Relaxed surfaces of AgMg2InSe4 (Cm)

Miller indices refer to the conventional cell with roughly a = 15.8 Å, b = 4.3 Å, c = 7.4 Å, beta = 117.8°. A slab's termination, or an adsorbate's site, needn't be the most stable one. Unless it was free, the lattice is the bulk crystal's, which may come from another functional.

A (312) slab (6 Ag, 6 In, 12 Mg and 24 Se atoms), relaxed in r2SCAN+rVV10 with the first 22 atoms held:
48
Lattice="10.0017 0 0 -2.8039 10.8556 0 0 0 27.1713" pbc="T T F"
Se 7.802 0.098 11.138
Mg 3.317 2.268 11.244
Se 0.817 6.574 11.23
In 6.279 8.66 11.374
Se 4.844 6.677 12.042
Mg 0.48 9.012 12.095
Se 1.078 2.558 12.356
Ag 6.671 4.838 12.421
Se 5.109 2.711 13.107
Mg 0.623 4.88 13.213
Se -1.877 9.187 13.199
In 6.39 0.417 13.343
Se 2.151 9.29 14.011
Mg 0.591 0.769 14.064
Se 8.386 5.171 14.325
Ag 3.978 7.451 14.39
Se 2.416 5.324 15.076
Se 8.236 0.944 15.168
Mg 7.932 7.493 15.182
In 3.697 3.03 15.312
Se 2.262 1.047 15.98
Mg 7.899 3.382 16.033
Se 0.302 5.654 7.425
Se -0.109 1.238 7.829
In 1.142 3.344 8.177
Se 3.892 7.836 8.264
Mg 2.213 6.23 9.08
Se 7.45 8.156 9.107
Ag -1.3 10.582 9.098
Se 3.451 3.872 9.203
Mg 5.412 6.087 9.522
In -1.156 6.02 9.592
Mg 3.229 9.75 9.675
Se 7.193 4.134 9.878
Ag -0.44 2.042 10.295
Se 0.971 10.735 10.291
Se 5.704 7.836 16.361
Ag 1.499 10.195 16.365
Mg 4.569 10.013 16.827
Se -0.236 7.976 17.023
Se 5.493 3.518 17.065
Mg 4.47 5.808 17.224
Ag 0.731 2.38 17.343
In 0.793 5.605 17.275
Se -0.903 3.945 18.242
Mg 1.864 8.376 18.537
Se 2.89 10.615 18.508
Se 2.694 6.069 19.015

A (71-1) slab (6 Ag, 6 In, 12 Mg and 24 Se atoms), relaxed in r2SCAN+rVV10 with the first 23 atoms held:
48
Lattice="8.4754 0 0 -1.9883 13.0433 0 0 0 26.4434" pbc="T T F"
Se 0.337 11.072 11.068
Se 4.496 5.122 11.292
Se 4.704 11.016 11.301
Mg 2.431 6.558 11.356
Ag 6.474 0.574 11.508
Se 0.325 5.018 11.534
Mg 6.627 6.457 11.473
In 2.509 0.535 11.87
Se 0.207 1.148 13.002
Se 4.574 1.091 13.235
Se 2.377 8.241 13.226
Mg 0.312 9.677 13.29
Ag 4.355 3.693 13.442
Mg 4.508 9.577 13.407
Se 6.682 8.137 13.468
In 0.39 3.654 13.804
Se 6.563 4.267 14.936
Se 2.455 4.21 15.169
Se 0.259 11.36 15.16
Mg -1.807 12.796 15.223
Mg 2.389 12.696 15.341
Ag 2.236 6.812 15.375
Se 4.563 11.256 15.402
Se 3.907 4.781 7.22
Se -1.787 11.739 7.268
Se 2.515 11.676 7.732
Mg 4.714 12.803 8.24
Mg 0.221 12.436 8.476
In 4.576 6.755 8.559
Se 6.855 7.621 9.218
Se 2.263 7.873 9.156
Se 6.53 2.042 9.32
Mg 4.421 3.478 9.26
Ag 6.369 10.177 9.307
Se 2.399 1.796 9.597
In 2.671 10.303 9.902
Mg 0.212 2.985 10.003
In 6.863 6.816 15.763
Mg 6.365 2.478 16.7
Mg 2.488 2.34 16.772
Se 4.507 7.148 16.871
Se 0.161 1.477 17.173
Se 0.379 7.291 17.192
Ag -0.357 9.81 17.211
In 5.141 9.539 17.327
Se 4.484 1.084 17.491
Ag -1.818 12.378 18.391
Se 6.466 10.147 19.354

A (71-1) slab (6 Ag, 6 In, 12 Mg and 24 Se atoms), relaxed in r2SCAN+rVV10 with the first 23 atoms held:
48
Lattice="8.4754 0 0 -1.9883 13.0433 0 0 0 26.4697" pbc="T T F"
Se 0.337 11.072 11.068
Se 4.496 5.122 11.292
Se 4.704 11.016 11.301
Mg 2.431 6.558 11.356
Ag 6.474 0.574 11.508
Se 0.325 5.018 11.534
Mg 6.627 6.457 11.473
In 2.509 0.535 11.87
Se 0.207 1.148 13.002
Se 4.574 1.091 13.235
Se 2.377 8.241 13.226
Mg 0.312 9.677 13.29
Ag 4.355 3.693 13.442
Mg 4.508 9.577 13.407
Se 6.682 8.137 13.468
In 0.39 3.654 13.804
Se 6.563 4.267 14.936
Se 2.455 4.21 15.169
Se 0.259 11.36 15.16
Mg -1.807 12.796 15.223
Mg 2.389 12.696 15.341
Ag 2.236 6.812 15.375
Se 4.563 11.256 15.402
Se 3.813 4.671 7.304
In 4.663 6.537 8.634
Se 6.989 7.451 9.111
Se 2.341 7.86 9.099
Se 6.535 1.839 9.251
Mg 4.451 3.232 9.308
Se 2.355 1.741 9.638
Mg 0.134 2.865 10.001
Ag 6.551 9.61 10.278
In 2.58 9.904 10.539
In 6.864 6.724 15.664
Se 4.508 7.345 16.804
Se 0.25 1.501 17.074
Se 0.344 7.575 17.078
Mg 6.457 2.712 17.221
Mg 2.557 2.67 17.313
Se 4.528 1.101 17.409
In 5.186 9.757 17.397
Ag -0.408 10.206 17.358
Mg 0.384 5.445 18.478
Ag -1.837 12.546 18.507
Mg 4.531 5.501 18.646
Se 6.684 4.415 19.11
Se 2.454 4.348 19.277
Se 6.469 10.264 19.469

A (401) slab (4 Ag, 4 In, 8 Mg and 16 Se atoms), relaxed in r2SCAN+rVV10 with the first 16 atoms held:
32
Lattice="4.2377 0 0 2.1189 19.4537 0 0 0 23.5642" pbc="T T F"
Se 4.238 6.084 9.793
Ag 4.238 13.709 9.916
Se 4.238 16.437 9.912
Mg 2.119 4.749 10.041
Se 2.119 9.682 10.874
Se 4.238 0.636 11.048
In 2.119 17.553 11.016
Mg 4.238 8.191 11.178
Se 4.238 12.951 12.387
Ag 2.119 1.122 12.509
Se 2.119 3.849 12.505
Mg 2.119 11.615 12.634
Se 2.119 16.548 13.467
In 4.238 4.966 13.61
Se 4.238 7.503 13.641
Mg 4.238 15.057 13.771
Se 4.238 10.066 7.047
Se 2.119 18.901 7.021
Mg 4.238 17.951 7.824
Ag 4.238 7.864 8.098
Mg 4.238 1.602 8.397
Se 2.119 2.919 8.366
In 2.119 10.914 8.398
Se 2.119 13.416 8.51
Mg 2.119 19.052 13.967
Ag 2.119 8.423 14.59
Se 2.119 0.313 15.113
Se 2.119 10.869 15.221
Mg 2.119 2.8 15.326
In 4.238 12.402 15.395
Se 4.238 4.019 16.003
Se 4.238 14.663 16.259

A (710) slab (6 Ag, 6 In, 12 Mg and 24 Se atoms), relaxed in r2SCAN+rVV10 with the first 18 atoms held:
48
Lattice="7.3399 0 0 -3.5192 16.3472 0 0 0 24.7161" pbc="T T F"
Se 0.376 3.876 10.389
Se -0.685 11.056 10.764
Ag 0.286 13.481 10.957
Mg 2.807 4.281 11.263
Se 3.969 2.063 11.516
In 4.271 11.42 11.55
Se 2.836 9.229 11.861
Mg 6.428 2.295 12.016
Se 0.376 0.031 12.171
Se -0.685 7.211 12.545
Ag 0.286 9.636 12.739
Mg 2.807 0.436 13.045
In 4.271 7.575 13.332
Se 0.449 14.565 13.298
Se 2.836 5.384 13.643
Mg 2.909 14.797 13.797
Se 4.197 12.533 13.953
Se -0.685 3.366 14.327
Se 2.733 2.311 6.837
Se 4.271 9.947 7.792
Ag 3.52 4.304 8.091
Se 6.326 0.454 8.242
In 0.805 2.215 8.414
Se 0.632 7.508 8.466
Mg -2.333 12.254 8.623
Se -0.98 14.453 8.744
Mg -0.946 9.319 8.876
Ag 3.885 1.462 9.014
Mg 2.9 8.3 9.266
Se 4.097 6.031 9.764
In -3.161 15.23 9.828
Se 2.845 12.952 9.967
Mg -0.715 6.204 10.163
Ag 0.254 5.863 14.724
Mg 2.799 10.545 14.668
Mg -0.782 13.023 15.009
Se 0.381 10.754 15.111
In 4.324 3.761 15.348
Se 2.816 1.56 15.357
Ag 0.137 1.272 15.516
Se 4.131 8.655 15.713
Mg -0.611 8.616 15.956
Se 3.055 15.419 16.303
In 0.556 15.796 16.299
Mg 2.746 6.535 16.66
Se 0.345 6.748 17.144
Se -1.082 14.164 17.183
Se 4.252 4.835 17.572

A (510) slab (5 Ag, 5 In, 10 Mg and 20 Se atoms), relaxed in r2SCAN+rVV10 with the first 14 atoms held:
40
Lattice="7.3399 0 0 -3.5192 12.6286 0 0 0 25.369" pbc="T T F"
Se 6.355 1.451 11.144
Mg 2.807 9.097 11.25
Se 3.969 6.937 11.813
Ag 3.805 1.978 11.956
Se -0.685 12.178 12.106
Mg -0.911 7.236 12.275
Se 0.376 5.017 12.748
In 0.45 0.021 12.833
Se 2.836 10.525 13.45
Mg 2.807 5.542 13.556
Se 3.969 3.382 14.119
Ag 0.286 11.051 14.262
Se -0.685 8.623 14.412
Mg -0.911 3.681 14.581
Se 2.656 6.614 7.042
Se 0.315 1.559 7.414
Se 0.532 11.958 7.988
Ag 3.565 8.612 8.144
Mg 2.707 1.394 8.165
In 0.84 6.7 8.75
Se -1.11 5.124 8.822
Mg 2.791 12.616 8.897
Ag 3.651 5.881 9.404
In 0.336 3.1 9.539
Se 4.112 10.518 9.599
Se 2.894 3.311 9.859
Mg -0.715 10.869 9.858
Se 0.402 8.599 10.512
In 4.113 8.8 15.039
Se 0.34 1.362 15.054
Ag 0.141 6.281 15.269
Se 2.732 6.815 15.829
Mg 2.753 1.892 15.928
Mg 2.933 11.987 16.012
Mg -0.836 10.267 16.603
Se 0.521 12.336 16.602
In 4.099 4.728 16.849
Se -0.747 4.652 17.015
Se 4.143 10.167 17.295
Se 2.422 3.307 17.96

A (601) slab (6 Ag, 6 In, 12 Mg and 24 Se atoms), relaxed in r2SCAN+rVV10 with the first 18 atoms held:
48
Lattice="4.2377 0 0 2.1189 26.4477 0 0 0 25.4998" pbc="T T F"
Mg 4.238 7.152 10.67
Se 4.238 12.142 11.015
Se 2.119 25.858 11.303
Mg 2.119 10.689 11.464
Ag 2.119 23.145 11.574
Se 2.119 3.158 12.075
Se 2.119 15.544 12.2
In 2.119 0.63 12.293
Mg 4.238 14.239 12.577
Se 4.238 19.23 12.923
Se 4.238 6.498 13.21
Mg 2.119 17.777 13.371
Ag 4.238 3.785 13.482
Se 2.119 10.246 13.983
Se 2.119 22.632 14.108
In 2.119 7.718 14.2
Mg 4.238 21.327 14.485
Se 4.238 26.318 14.83
Se 2.119 11.971 7.142
Se 2.119 24.542 7.22
Mg 4.238 23.672 8.11
Se 4.238 15.453 8.237
In 4.238 12.957 8.394
Se 2.119 1.516 8.484
Ag 2.119 9.92 8.461
Mg 4.238 0.235 8.617
Se 4.238 5.192 9.201
Mg 2.119 3.847 9.318
Se 2.119 18.746 9.299
Ag 2.119 16.078 9.463
In 4.238 19.87 10.214
Se 4.238 22.399 10.327
Se 2.119 8.444 10.429
Mg 2.119 2.424 15.007
Se 4.238 13.377 15.048
In 2.119 14.883 15.011
Mg 2.119 25.008 15.383
Ag 4.238 10.548 15.578
Ag 4.238 18.514 15.657
Mg 4.238 5.656 15.952
Se 2.119 17.153 16.07
Se 4.238 3.201 16.171
Se 2.119 6.893 16.705
In 2.119 22.273 17.03
Se 4.238 20.686 17.09
Mg 2.119 9.39 17.574
Se 2.119 24.56 17.848
Se 4.238 10.469 18.136
